Relaxed structures: Fm-3m Xe(100) on Fdd2 Ba3P4(010)

7 cells of Xe(100) on 3 of Ba3P4(010), with [001] along [001]; the film is strained by +3.8% and +1.0% in the plane and −2.8% along its normal. The learned potential PET-MAD placed the film on the substrate, for up to three pairs of terminations. DFT then relaxed up to 6 Å on each side of the interface, with the rest of the substrate held and the rest of the film rigid, and the same atoms of each slab alone.

The interface (Ba45P60Xe42), relaxed in r2SCAN+rVV10:
147
Lattice="6.1838 0 0 -3.0919 22.2355 0 0 0 53.76" pbc="T T F"
Ba 1.754 3.88 7.072
P 4.825 5.068 7.14
Ba -1.338 11.292 7.072
P 1.734 12.479 7.14
Ba 1.754 18.704 7.072
P -1.358 19.891 7.14
P 3.07 1.131 8.415
P -0.022 8.542 8.415
P 3.07 15.954 8.415
P -0.038 6.246 8.471
P 3.054 13.658 8.471
P -0.038 21.07 8.471
Ba 3.134 7.273 8.702
Ba 0.042 14.685 8.702
Ba -3.05 22.097 8.702
P 1.713 2.287 9.814
P 4.805 9.699 9.814
P 1.713 17.111 9.814
Ba 4.762 3.569 10.015
Ba 1.67 10.981 10.015
Ba -1.422 18.393 10.015
Ba 0.053 7.348 11.568
Ba 3.145 14.759 11.568
Ba 0.053 22.171 11.568
P 3.228 5.961 11.673
P 0.136 13.373 11.673
P 3.228 20.785 11.673
P 4.6 4.859 13.022
P 1.508 12.271 13.022
P -1.584 19.683 13.022
P 4.6 2.552 13.135
Ba 1.549 3.706 13.079
P 1.508 9.964 13.135
Ba -1.543 11.118 13.079
P -1.584 17.376 13.135
Ba 1.549 18.53 13.079
P 3.222 1.435 14.472
P 0.13 8.847 14.472
P 3.222 16.258 14.472
Ba 0.053 0.078 14.556
Ba 3.145 7.489 14.556
Ba 0.053 14.901 14.556
Ba 4.691 3.784 16.155
P 1.676 5.141 16.24
Ba 1.599 11.195 16.155
P -1.416 12.552 16.24
Ba -1.493 18.607 16.155
P 1.676 19.964 16.24
Ba 3.095 0 17.633
P 3.054 6.258 17.576
Ba 0.003 7.412 17.633
P -0.038 13.67 17.576
Ba 3.095 14.824 17.633
P 3.054 21.082 17.576
P -0.038 1.153 17.689
P 3.054 8.565 17.689
P -0.038 15.977 17.689
P 4.768 2.271 19.026
P 1.676 9.683 19.026
P -1.416 17.095 19.026
Ba 1.599 3.628 19.11
Ba -1.493 11.04 19.11
Ba 1.599 18.452 19.11
Ba 3.145 7.334 20.71
Ba 0.053 14.746 20.71
Ba -3.039 22.158 20.71
P 0.13 5.977 20.794
P 3.222 13.389 20.794
P 0.13 20.801 20.794
P 1.508 4.859 22.131
P -1.584 12.271 22.131
P 1.508 19.683 22.131
P 1.508 2.552 22.244
Ba 4.641 3.706 22.187
P 4.6 9.964 22.244
Ba 1.549 11.118 22.187
P 1.508 17.376 22.244
Ba -1.543 18.53 22.187
P 0.12 1.44 23.578
P 3.212 8.851 23.577
P 0.121 16.265 23.577
Ba 3.131 0.046 23.708
Ba 0.033 7.459 23.715
Ba 3.133 14.872 23.705
Ba 1.65 3.818 25.271
Ba -1.432 11.238 25.259
Ba 1.67 18.647 25.262
P 4.808 5.114 25.479
P 1.729 12.53 25.476
P -1.36 19.932 25.482
Ba 0.051 0.128 26.592
Ba 3.116 7.536 26.596
Ba 0.058 14.961 26.59
P 3.067 1.163 26.793
P -0.048 8.575 26.827
P 3.079 15.995 26.782
P 0.014 21.103 26.849
P -0.014 6.283 26.863
P 3.105 13.695 26.851
P 1.733 2.331 28.126
P 4.748 9.766 28.089
P 1.75 17.173 28.105
Ba 4.813 3.545 28.245
Ba 1.73 10.956 28.237
Ba -1.33 18.366 28.25
Xe 3.269 6.02 30.953
Xe 0.058 21.971 31.247
Xe 3.133 12.436 31.459
Xe -0.095 15.601 31.479
Xe 0.3 9.124 31.6
Xe 0.054 2.932 31.744
Xe 3.142 18.889 31.654
Xe 0.097 6.073 34.518
Xe 3.254 9.223 34.52
Xe 0.054 12.417 34.484
Xe 3.1 15.592 34.514
Xe 0.055 18.799 34.549
Xe -3.026 21.981 34.529
Xe 3.155 2.904 34.56
Xe 0.072 2.896 37.527
Xe 3.164 6.072 37.527
Xe 0.072 9.249 37.527
Xe 3.164 12.425 37.527
Xe 0.072 15.602 37.527
Xe 3.164 18.778 37.527
Xe 0.072 21.955 37.527
Xe 3.164 2.896 40.502
Xe 0.072 6.072 40.502
Xe 3.164 9.249 40.502
Xe 0.072 12.425 40.502
Xe 3.164 15.602 40.502
Xe 0.072 18.778 40.502
Xe -3.02 21.955 40.502
Xe 0.081 2.868 43.527
Xe 3.172 6.045 43.527
Xe 0.08 9.222 43.527
Xe 3.172 12.398 43.527
Xe 0.08 15.575 43.527
Xe 3.172 18.751 43.527
Xe 0.08 21.927 43.527
Xe 3.152 2.892 46.635
Xe 0.06 6.069 46.635
Xe 3.152 9.245 46.635
Xe 0.06 12.422 46.635
Xe 3.152 15.598 46.635
Xe 0.06 18.775 46.635
Xe -3.032 21.951 46.635

The strained slab of Fm-3m Xe(100) alone (Xe42), relaxed in r2SCAN+rVV10:
42
Lattice="6.1838 0 0 -3.0919 22.2355 0 0 0 28.8" pbc="T T F"
Xe 0.049 2.884 6.776
Xe 3.154 6.052 6.775
Xe 0.079 9.233 6.766
Xe 3.183 12.421 6.772
Xe 0.085 15.601 6.776
Xe 3.149 18.779 6.763
Xe 0.052 21.959 6.758
Xe 3.144 2.893 9.887
Xe 0.061 6.068 9.886
Xe 3.164 9.24 9.882
Xe 0.082 12.425 9.884
Xe 3.168 15.61 9.888
Xe 0.064 18.79 9.882
Xe -3.037 21.956 9.879
Xe 0.072 2.9 12.934
Xe 3.164 6.077 12.934
Xe 0.072 9.253 12.934
Xe 3.164 12.43 12.934
Xe 0.072 15.606 12.934
Xe 3.164 18.783 12.934
Xe 0.072 21.959 12.934
Xe 3.164 2.9 15.909
Xe 0.072 6.077 15.909
Xe 3.164 9.253 15.909
Xe 0.072 12.43 15.909
Xe 3.164 15.606 15.909
Xe 0.072 18.783 15.909
Xe -3.02 21.959 15.909
Xe 0.081 2.873 18.934
Xe 3.173 6.05 18.934
Xe 0.081 9.226 18.934
Xe 3.173 12.402 18.934
Xe 0.081 15.579 18.934
Xe 3.173 18.756 18.934
Xe 0.081 21.932 18.934
Xe 3.152 2.897 22.042
Xe 0.061 6.073 22.042
Xe 3.152 9.25 22.042
Xe 0.061 12.426 22.042
Xe 3.152 15.603 22.042
Xe 0.061 18.779 22.042
Xe -3.031 21.956 22.042
